Relaxed crystal structures

MoPt (Pmma), relaxed in r2SCAN:
{"group": "Pmma", "cell": {"a": 4.476, "b": 2.729, "c": 4.952}, "sites": [["Mo", "2e", 0.25, 0, 0.3377], ["Pt", "2f", 0.25, 0.5, 0.8368]]}

PtBeZn (P63/mmc), relaxed in r2SCAN:
{"group": "P6_3/mmc", "cell": {"a": 4.088, "c": 5.127}, "sites": [["Zn", "2a", 0, 0, 0], ["Be", "2d", "1/3", "2/3", 0.75], ["Pt", "2c", "1/3", "2/3", 0.25]]}

PtBeZn (P4/nmm), relaxed in r2SCAN:
{"group": "P4/nmm", "origin": 2, "cell": {"a": 2.93, "c": 8.637}, "sites": [["Be", "2c", 0.25, 0.25, 0.0693], ["Pt", "2c", 0.25, 0.25, 0.7959], ["Zn", "2c", 0.25, 0.25, 0.4046]]}

PtBeZn (Cmcm), relaxed in r2SCAN:
{"group": "Cmcm", "cell": {"a": 2.704, "b": 14.542, "c": 3.721}, "sites": [["Be", "4c", 0, 0.0396, 0.25], ["Pt", "4c", 0, 0.3991, 0.25], ["Zn", "4c", 0, 0.2037, 0.25]]}

Pt3Be (P4/mmm), relaxed in r2SCAN:
{"group": "P4/mmm", "cell": {"a": 2.75, "c": 7.053}, "sites": [["Be", "1a", 0, 0, 0], ["Pt", "2h", 0.5, 0.5, 0.2023], ["Pt", "1b", 0, 0, 0.5]]}

Pt2Cu2BeSi (P4/mmm), relaxed in r2SCAN:
{"group": "P4/mmm", "cell": {"a": 2.902, "c": 8.881}, "sites": [["Si", "1a", 0, 0, 0], ["Pt", "2h", 0.5, 0.5, 0.1616], ["Cu", "2g", 0, 0, 0.3652], ["Be", "1d", 0.5, 0.5, 0.5]]}

Pt2CuSi (P4/mmm), relaxed in r2SCAN:
{"group": "P4/mmm", "cell": {"a": 2.861, "c": 6.704}, "sites": [["Si", "1a", 0, 0, 0], ["Pt", "2h", 0.5, 0.5, 0.2234], ["Cu", "1b", 0, 0, 0.5]]}

PtBeZn (F-43m), relaxed in r2SCAN:
{"group": "F-43m", "cell": {"a": 5.662}, "sites": [["Zn", "4a", 0, 0, 0], ["Be", "4b", 0.5, 0.5, 0.5], ["Pt", "4c", 0.25, 0.25, 0.25]]}

LiPt2Cu (R-3m), relaxed in r2SCAN:
{"group": "R-3m", "cell": {"a": 2.72, "c": 25.621}, "sites": [["Li", "3a", 0, 0, 0], ["Cu", "3b", 0, 0, 0.5], ["Pt", "6c", 0, 0, 0.2498]]}
